Relaxed structures from a DFT study of Ir(CH2CHCH2)(CO)3 adsorbed on Ir(211) precovered with 5.5 H per nm²

They can include metastable forms and reference structures, such as a clean host or a free molecule. Learned potentials proposed many of the starting structures, and made any amorphous part.

A slab (C6H15Ir121O3), relaxed in rev-vdW-DF2 with the first 60 atoms held:
145
Lattice="13.643 0 0 -2.7286 13.3674 0 0 0 27.5" pbc="T T F"
Ir 6.822 0 6
Ir -0.273 1.337 6
Ir 6.276 2.674 6
Ir -0.819 4.01 6
Ir 5.73 5.347 6
Ir -1.364 6.684 6
Ir 5.184 8.02 6
Ir -1.91 9.357 6
Ir 4.639 10.694 6
Ir -2.456 12.031 6
Ir 2.183 0.446 6.788
Ir 8.732 1.782 6.788
Ir 1.637 3.119 6.788
Ir 8.186 4.456 6.788
Ir 1.091 5.792 6.788
Ir 7.64 7.129 6.788
Ir 0.546 8.466 6.788
Ir 7.094 9.803 6.788
Ir 0 11.139 6.788
Ir 6.549 12.476 6.788
Ir 11.187 0.891 7.575
Ir 4.093 2.228 7.575
Ir 10.642 3.565 7.575
Ir 3.547 4.901 7.575
Ir 10.096 6.238 7.575
Ir 3.002 7.575 7.575
Ir 9.55 8.912 7.575
Ir 2.456 10.248 7.575
Ir 9.004 11.585 7.575
Ir 1.91 12.922 7.575
Ir 0 0 8.363
Ir 6.549 1.337 8.363
Ir -0.546 2.674 8.363
Ir 6.003 4.01 8.363
Ir -1.091 5.347 8.363
Ir 5.457 6.684 8.363
Ir -1.637 8.02 8.363
Ir 4.912 9.357 8.363
Ir -2.183 10.694 8.363
Ir 4.366 12.031 8.363
Ir 9.004 0.446 9.151
Ir 1.91 1.782 9.151
Ir 8.459 3.119 9.151
Ir 1.364 4.456 9.151
Ir 7.913 5.792 9.151
Ir 0.819 7.129 9.151
Ir 7.367 8.466 9.151
Ir 0.273 9.803 9.151
Ir 6.822 11.139 9.151
Ir -0.273 12.476 9.151
Ir 4.366 0.891 9.938
Ir 10.914 2.228 9.938
Ir 3.82 3.565 9.938
Ir 10.369 4.901 9.938
Ir 3.274 6.238 9.938
Ir 9.823 7.575 9.938
Ir 2.729 8.912 9.938
Ir 9.277 10.248 9.938
Ir 2.183 11.585 9.938
Ir 8.732 12.922 9.938
Ir 13.347 1.327 10.714
Ir 6.249 2.667 10.699
Ir 12.797 4.002 10.714
Ir 5.699 5.34 10.711
Ir 12.251 6.677 10.709
Ir 5.157 8.016 10.709
Ir 11.706 9.353 10.706
Ir 4.607 10.688 10.715
Ir 11.164 12.026 10.713
Ir 4.069 13.364 10.71
Ir 2.159 0.417 11.492
Ir 8.707 1.78 11.459
Ir 1.613 3.108 11.461
Ir 8.151 4.447 11.463
Ir 1.055 5.777 11.466
Ir 7.6 7.117 11.472
Ir 0.514 8.463 11.46
Ir 7.06 9.795 11.456
Ir -0.026 11.152 11.498
Ir 6.512 12.468 11.471
Ir 11.201 0.893 12.275
Ir 4.101 2.223 12.275
Ir 10.653 3.564 12.277
Ir 3.559 4.9 12.282
Ir 10.109 6.239 12.281
Ir 3.007 7.58 12.262
Ir 9.559 8.91 12.271
Ir 2.46 10.266 12.291
Ir 9.009 11.587 12.274
Ir 1.92 12.908 12.315
Ir 13.638 0.014 13.1
Ir 6.557 1.345 13.093
Ir -0.532 2.667 13.122
Ir 6.014 4.006 13.103
Ir -1.056 5.345 13.146
Ir 5.484 6.688 13.138
Ir 12.003 8.015 13.106
Ir 4.919 9.363 13.118
Ir 11.449 10.666 13.076
Ir 4.394 12.035 13.136
Ir 8.982 0.46 13.776
Ir 1.881 1.802 13.775
Ir 8.434 3.111 13.778
Ir 1.363 4.43 13.785
Ir 7.898 5.775 13.78
Ir 0.785 7.13 13.771
Ir 7.344 8.471 13.776
Ir 0.239 9.746 13.768
Ir 6.809 11.125 13.781
Ir -0.4 12.403 13.97
Ir 4.368 0.965 14.529
Ir 2.626 8.845 14.521
Ir 10.822 2.196 14.555
Ir 3.779 3.521 14.604
Ir 10.281 4.878 14.581
Ir 3.171 6.242 14.565
Ir 9.716 7.568 14.554
Ir 9.183 10.227 14.553
Ir 8.638 12.9 14.554
Ir 2.115 11.533 14.707
H 12.056 5.242 14.806
H 4.934 6.55 14.809
H 3.843 12.019 14.811
H 11.572 0.963 15.632
H 9.926 8.981 15.635
H 9.357 11.669 15.631
H 10.845 3.584 15.701
H 3.531 4.957 15.688
H 10.29 6.299 15.692
H 3.188 7.61 15.718
C -1.005 11.894 15.824
H 6.413 1.518 16.07
C 5.358 1.634 16.364
C 4.872 3.036 16.395
H 5.682 3.782 16.402
Ir 0.503 13.171 16.433
C 2.22 10.903 16.46
O -1.72 11.197 16.451
H 4.157 3.228 17.21
C 2.088 0.984 17.269
C 4.903 0.684 17.429
O 2.328 10.531 17.557
H 2.91 13.264 17.633
O 1.387 1.773 17.743
H 4.591 1.181 18.356

A slab (C6H15Ir121O3), relaxed in rev-vdW-DF2 with the first 60 atoms held:
145
Lattice="13.643 0 0 -2.7286 13.3674 0 0 0 27.5" pbc="T T F"
Ir 6.822 0 6
Ir -0.273 1.337 6
Ir 6.276 2.674 6
Ir -0.819 4.01 6
Ir 5.73 5.347 6
Ir -1.364 6.684 6
Ir 5.184 8.02 6
Ir -1.91 9.357 6
Ir 4.639 10.694 6
Ir -2.456 12.031 6
Ir 2.183 0.446 6.788
Ir 8.732 1.782 6.788
Ir 1.637 3.119 6.788
Ir 8.186 4.456 6.788
Ir 1.091 5.792 6.788
Ir 7.64 7.129 6.788
Ir 0.546 8.466 6.788
Ir 7.094 9.803 6.788
Ir 0 11.139 6.788
Ir 6.549 12.476 6.788
Ir 11.187 0.891 7.575
Ir 4.093 2.228 7.575
Ir 10.642 3.565 7.575
Ir 3.547 4.901 7.575
Ir 10.096 6.238 7.575
Ir 3.002 7.575 7.575
Ir 9.55 8.912 7.575
Ir 2.456 10.248 7.575
Ir 9.004 11.585 7.575
Ir 1.91 12.922 7.575
Ir 0 0 8.363
Ir 6.549 1.337 8.363
Ir -0.546 2.674 8.363
Ir 6.003 4.01 8.363
Ir -1.091 5.347 8.363
Ir 5.457 6.684 8.363
Ir -1.637 8.02 8.363
Ir 4.912 9.357 8.363
Ir -2.183 10.694 8.363
Ir 4.366 12.031 8.363
Ir 9.004 0.446 9.151
Ir 1.91 1.782 9.151
Ir 8.459 3.119 9.151
Ir 1.364 4.456 9.151
Ir 7.913 5.792 9.151
Ir 0.819 7.129 9.151
Ir 7.367 8.466 9.151
Ir 0.273 9.803 9.151
Ir 6.822 11.139 9.151
Ir -0.273 12.476 9.151
Ir 4.366 0.891 9.938
Ir 10.914 2.228 9.938
Ir 3.82 3.565 9.938
Ir 10.369 4.901 9.938
Ir 3.274 6.238 9.938
Ir 9.823 7.575 9.938
Ir 2.729 8.912 9.938
Ir 9.277 10.248 9.938
Ir 2.183 11.585 9.938
Ir 8.732 12.922 9.938
Ir 13.347 1.327 10.714
Ir 6.249 2.668 10.701
Ir 12.797 4.002 10.714
Ir 5.701 5.345 10.712
Ir 12.255 6.678 10.707
Ir 5.162 8.014 10.71
Ir 11.706 9.353 10.706
Ir 4.608 10.689 10.716
Ir 11.164 12.026 10.712
Ir 4.068 13.364 10.711
Ir 2.159 0.416 11.492
Ir 8.706 1.781 11.46
Ir 1.613 3.105 11.459
Ir 8.151 4.451 11.467
Ir 1.053 5.777 11.465
Ir 7.608 7.115 11.469
Ir 0.513 8.464 11.459
Ir 7.061 9.794 11.455
Ir -0.027 11.152 11.498
Ir 6.512 12.469 11.47
Ir 11.2 0.893 12.273
Ir 4.099 2.221 12.274
Ir 10.653 3.566 12.276
Ir 3.557 4.898 12.279
Ir 10.105 6.241 12.279
Ir 3.015 7.579 12.26
Ir 9.558 8.909 12.271
Ir 2.46 10.264 12.292
Ir 9.011 11.588 12.273
Ir 1.919 12.907 12.317
Ir 13.636 0.014 13.099
Ir 6.557 1.342 13.096
Ir -0.532 2.668 13.122
Ir 6.009 3.985 13.082
Ir -1.058 5.344 13.144
Ir 12.004 8.012 13.112
Ir 4.92 9.365 13.112
Ir 11.446 10.665 13.072
Ir 4.392 12.036 13.137
Ir 5.44 6.695 13.167
Ir 8.982 0.462 13.777
Ir 1.882 1.801 13.776
Ir 8.435 3.108 13.78
Ir 1.366 4.429 13.787
Ir 7.891 5.772 13.819
Ir 0.782 7.131 13.772
Ir 7.341 8.492 13.774
Ir 0.242 9.749 13.769
Ir 6.809 11.128 13.78
Ir -0.402 12.4 13.967
Ir 4.363 0.965 14.531
Ir 3.15 6.241 14.542
Ir 2.638 8.835 14.522
Ir 10.823 2.196 14.555
Ir 3.79 3.535 14.605
Ir 10.277 4.879 14.578
H 6.308 6.263 14.623
Ir 9.724 7.577 14.555
Ir 9.183 10.229 14.553
Ir 8.638 12.903 14.553
Ir 2.113 11.531 14.708
H 12.054 5.243 14.804
H 3.843 12.018 14.811
H 11.578 0.967 15.63
H 3.82 5.042 15.61
H 3.376 7.626 15.649
H 9.94 8.986 15.633
H 9.358 11.671 15.629
H 10.852 3.586 15.697
H 10.302 6.306 15.685
C -1.011 11.887 15.82
H 6.405 1.488 16.086
C 5.349 1.616 16.373
C 4.881 3.024 16.396
H 5.704 3.754 16.411
O -1.726 11.185 16.443
Ir 0.488 13.17 16.431
C 2.216 10.9 16.461
H 4.158 3.229 17.202
C 2.064 0.976 17.266
C 4.88 0.677 17.441
O 2.321 10.527 17.558
O 1.357 1.76 17.738
H 2.879 13.254 17.657
H 4.563 1.184 18.361

A slab (C6H15Ir121O3), relaxed in rev-vdW-DF2 with the first 60 atoms held:
145
Lattice="13.643 0 0 -2.7286 13.3674 0 0 0 30" pbc="T T F"
Ir 6.822 0 6
Ir -0.273 1.337 6
Ir 6.276 2.674 6
Ir -0.819 4.01 6
Ir 5.73 5.347 6
Ir -1.364 6.684 6
Ir 5.184 8.02 6
Ir -1.91 9.357 6
Ir 4.639 10.694 6
Ir -2.456 12.031 6
Ir 2.183 0.446 6.788
Ir 8.732 1.782 6.788
Ir 1.637 3.119 6.788
Ir 8.186 4.456 6.788
Ir 1.091 5.792 6.788
Ir 7.64 7.129 6.788
Ir 0.546 8.466 6.788
Ir 7.094 9.803 6.788
Ir 0 11.139 6.788
Ir 6.549 12.476 6.788
Ir 11.187 0.891 7.575
Ir 4.093 2.228 7.575
Ir 10.642 3.565 7.575
Ir 3.547 4.901 7.575
Ir 10.096 6.238 7.575
Ir 3.002 7.575 7.575
Ir 9.55 8.912 7.575
Ir 2.456 10.248 7.575
Ir 9.004 11.585 7.575
Ir 1.91 12.922 7.575
Ir 0 0 8.363
Ir 6.549 1.337 8.363
Ir -0.546 2.674 8.363
Ir 6.003 4.01 8.363
Ir -1.091 5.347 8.363
Ir 5.457 6.684 8.363
Ir -1.637 8.02 8.363
Ir 4.912 9.357 8.363
Ir -2.183 10.694 8.363
Ir 4.366 12.031 8.363
Ir 9.004 0.446 9.151
Ir 1.91 1.782 9.151
Ir 8.459 3.119 9.151
Ir 1.364 4.456 9.151
Ir 7.913 5.792 9.151
Ir 0.819 7.129 9.151
Ir 7.367 8.466 9.151
Ir 0.273 9.803 9.151
Ir 6.822 11.139 9.151
Ir -0.273 12.476 9.151
Ir 4.366 0.891 9.938
Ir 10.914 2.228 9.938
Ir 3.82 3.565 9.938
Ir 10.369 4.901 9.938
Ir 3.274 6.238 9.938
Ir 9.823 7.575 9.938
Ir 2.729 8.912 9.938
Ir 9.277 10.248 9.938
Ir 2.183 11.585 9.938
Ir 8.732 12.922 9.938
Ir 13.342 1.332 10.716
Ir 6.248 2.669 10.716
Ir 12.797 4.006 10.716
Ir 5.702 5.343 10.717
Ir 12.251 6.679 10.716
Ir 5.157 8.016 10.717
Ir 11.705 9.353 10.716
Ir 4.611 10.689 10.716
Ir 11.159 12.026 10.716
Ir 4.065 13.363 10.716
Ir 2.15 0.439 11.463
Ir 8.699 1.776 11.463
Ir 1.605 3.113 11.463
Ir 8.153 4.449 11.463
Ir 1.059 5.786 11.463
Ir 7.608 7.123 11.463
Ir 0.513 8.46 11.463
Ir 7.062 9.797 11.463
Ir -0.032 11.133 11.463
Ir 6.516 12.47 11.463
Ir 11.197 0.894 12.276
Ir 4.103 2.23 12.276
Ir 10.652 3.566 12.275
Ir 3.558 4.903 12.276
Ir 10.107 6.241 12.276
Ir 3.012 7.577 12.275
Ir 9.561 8.914 12.276
Ir 2.466 10.251 12.276
Ir 9.014 11.587 12.277
Ir 1.921 12.925 12.276
Ir 0.004 0.001 13.122
Ir 6.555 1.339 13.122
Ir -0.541 2.675 13.122
Ir 6.008 4.012 13.121
Ir -1.086 5.349 13.121
Ir 5.463 6.686 13.122
Ir -1.632 8.022 13.12
Ir 4.917 9.359 13.122
Ir -2.178 10.696 13.122
Ir 4.37 12.033 13.122
Ir 8.971 0.439 13.779
Ir 1.875 1.776 13.779
Ir 8.426 3.114 13.779
Ir 1.331 4.45 13.779
Ir 7.879 5.787 13.779
Ir 0.784 7.124 13.779
Ir 7.335 8.46 13.78
Ir 0.238 9.797 13.779
Ir 6.786 11.133 13.779
Ir -0.307 12.47 13.779
Ir 3.173 6.22 14.55
Ir 4.264 0.87 14.551
Ir 10.813 2.209 14.551
Ir 3.719 3.543 14.552
Ir 10.268 4.882 14.551
Ir 9.722 7.554 14.551
Ir 2.626 8.893 14.55
Ir 9.175 10.229 14.553
Ir 2.081 11.564 14.551
Ir 8.629 12.901 14.552
H 11.56 0.968 15.622
H 4.464 2.305 15.625
H 11.015 3.641 15.623
H 3.928 4.978 15.613
H 10.466 6.312 15.627
H 3.384 7.651 15.618
H 9.935 8.994 15.617
H 2.83 10.327 15.621
H 9.373 11.66 15.626
H 2.286 12.999 15.621
O 7.637 6.472 17.535
H 4.348 5.02 18.059
H 2.914 6.159 18.239
C 6.765 6.725 18.248
O 3.895 9.651 18.258
C 3.83 5.757 18.676
C 4.444 8.745 18.717
Ir 5.332 7.224 19.453
H 5.804 4.53 20.002
C 3.955 5.679 20.098
C 5.256 5.291 20.559
H 3.169 6.015 20.774
C 6.063 8.196 20.927
H 5.469 5.318 21.628
O 6.517 8.762 21.825

A slab (C6H15Ir121O3), relaxed in rev-vdW-DF2 with the first 60 atoms held:
145
Lattice="13.643 0 0 -2.7286 13.3674 0 0 0 27.5" pbc="T T F"
Ir 6.822 0 6
Ir -0.273 1.337 6
Ir 6.276 2.674 6
Ir -0.819 4.01 6
Ir 5.73 5.347 6
Ir -1.364 6.684 6
Ir 5.184 8.02 6
Ir -1.91 9.357 6
Ir 4.639 10.694 6
Ir -2.456 12.031 6
Ir 2.183 0.446 6.788
Ir 8.732 1.782 6.788
Ir 1.637 3.119 6.788
Ir 8.186 4.456 6.788
Ir 1.091 5.792 6.788
Ir 7.64 7.129 6.788
Ir 0.546 8.466 6.788
Ir 7.094 9.803 6.788
Ir 0 11.139 6.788
Ir 6.549 12.476 6.788
Ir 11.187 0.891 7.575
Ir 4.093 2.228 7.575
Ir 10.642 3.565 7.575
Ir 3.547 4.901 7.575
Ir 10.096 6.238 7.575
Ir 3.002 7.575 7.575
Ir 9.55 8.912 7.575
Ir 2.456 10.248 7.575
Ir 9.004 11.585 7.575
Ir 1.91 12.922 7.575
Ir 0 0 8.363
Ir 6.549 1.337 8.363
Ir -0.546 2.674 8.363
Ir 6.003 4.01 8.363
Ir -1.091 5.347 8.363
Ir 5.457 6.684 8.363
Ir -1.637 8.02 8.363
Ir 4.912 9.357 8.363
Ir -2.183 10.694 8.363
Ir 4.366 12.031 8.363
Ir 9.004 0.446 9.151
Ir 1.91 1.782 9.151
Ir 8.459 3.119 9.151
Ir 1.364 4.456 9.151
Ir 7.913 5.792 9.151
Ir 0.819 7.129 9.151
Ir 7.367 8.466 9.151
Ir 0.273 9.803 9.151
Ir 6.822 11.139 9.151
Ir -0.273 12.476 9.151
Ir 4.366 0.891 9.938
Ir 10.914 2.228 9.938
Ir 3.82 3.565 9.938
Ir 10.369 4.901 9.938
Ir 3.274 6.238 9.938
Ir 9.823 7.575 9.938
Ir 2.729 8.912 9.938
Ir 9.277 10.248 9.938
Ir 2.183 11.585 9.938
Ir 8.732 12.922 9.938
Ir 13.343 1.332 10.714
Ir 6.248 2.669 10.716
Ir 12.796 4.007 10.715
Ir 5.702 5.343 10.716
Ir 12.251 6.679 10.716
Ir 5.157 8.016 10.716
Ir 11.705 9.352 10.716
Ir 4.611 10.689 10.716
Ir 11.159 12.026 10.716
Ir 4.065 13.363 10.717
Ir 2.15 0.439 11.463
Ir 8.699 1.776 11.463
Ir 1.604 3.113 11.462
Ir 8.153 4.45 11.463
Ir 1.059 5.787 11.462
Ir 7.608 7.123 11.463
Ir 0.513 8.46 11.463
Ir 7.062 9.796 11.463
Ir -0.033 11.133 11.464
Ir 6.516 12.47 11.463
Ir 11.198 0.894 12.277
Ir 4.104 2.231 12.275
Ir 10.652 3.567 12.277
Ir 3.557 4.904 12.275
Ir 10.106 6.24 12.276
Ir 3.012 7.577 12.277
Ir 9.561 8.914 12.276
Ir 2.466 10.251 12.277
Ir 9.014 11.588 12.277
Ir 1.92 12.924 12.276
Ir 0.004 0.003 13.119
Ir 6.553 1.339 13.12
Ir -0.541 2.675 13.116
Ir 6.008 4.013 13.12
Ir -1.086 5.349 13.122
Ir 5.462 6.686 13.121
Ir -1.632 8.023 13.121
Ir 4.916 9.359 13.121
Ir -2.178 10.696 13.119
Ir 4.37 12.032 13.121
Ir 8.969 0.439 13.778
Ir 1.879 1.776 13.777
Ir 8.423 3.113 13.778
Ir 1.331 4.452 13.777
Ir 7.879 5.787 13.779
Ir 0.784 7.123 13.779
Ir 7.333 8.46 13.779
Ir 0.239 9.797 13.779
Ir 6.787 11.133 13.779
Ir -0.307 12.47 13.781
Ir 3.72 3.546 14.55
Ir 4.266 0.872 14.551
Ir 10.809 2.207 14.552
Ir 10.266 4.882 14.552
Ir 3.173 6.218 14.553
Ir 9.721 7.556 14.552
Ir 2.627 8.892 14.552
Ir 9.175 10.229 14.551
Ir 2.081 11.566 14.552
Ir 8.629 12.9 14.552
H 11.539 0.962 15.633
H 4.487 2.306 15.61
H 10.997 3.639 15.63
H 3.922 4.98 15.624
H 10.469 6.315 15.624
H 3.374 7.651 15.624
H 9.926 8.989 15.622
H 2.828 10.325 15.624
H 9.379 11.663 15.623
H 2.275 12.999 15.628
H -0.147 2.568 16.176
H 0.925 3.906 16.846
O -1.574 12.555 16.847
C 0.278 3.049 17.059
C 1.196 0.152 17.484
C -0.454 3.015 18.287
H 12.227 2.508 18.375
O 4.13 2.921 18.441
C 3.049 2.522 18.452
Ir 1.28 1.73 18.554
H 0.897 4.397 19.288
C 0.25 3.527 19.419
C 1.224 0.751 20.191
H -0.189 3.421 20.412
O 1.184 0.187 21.197
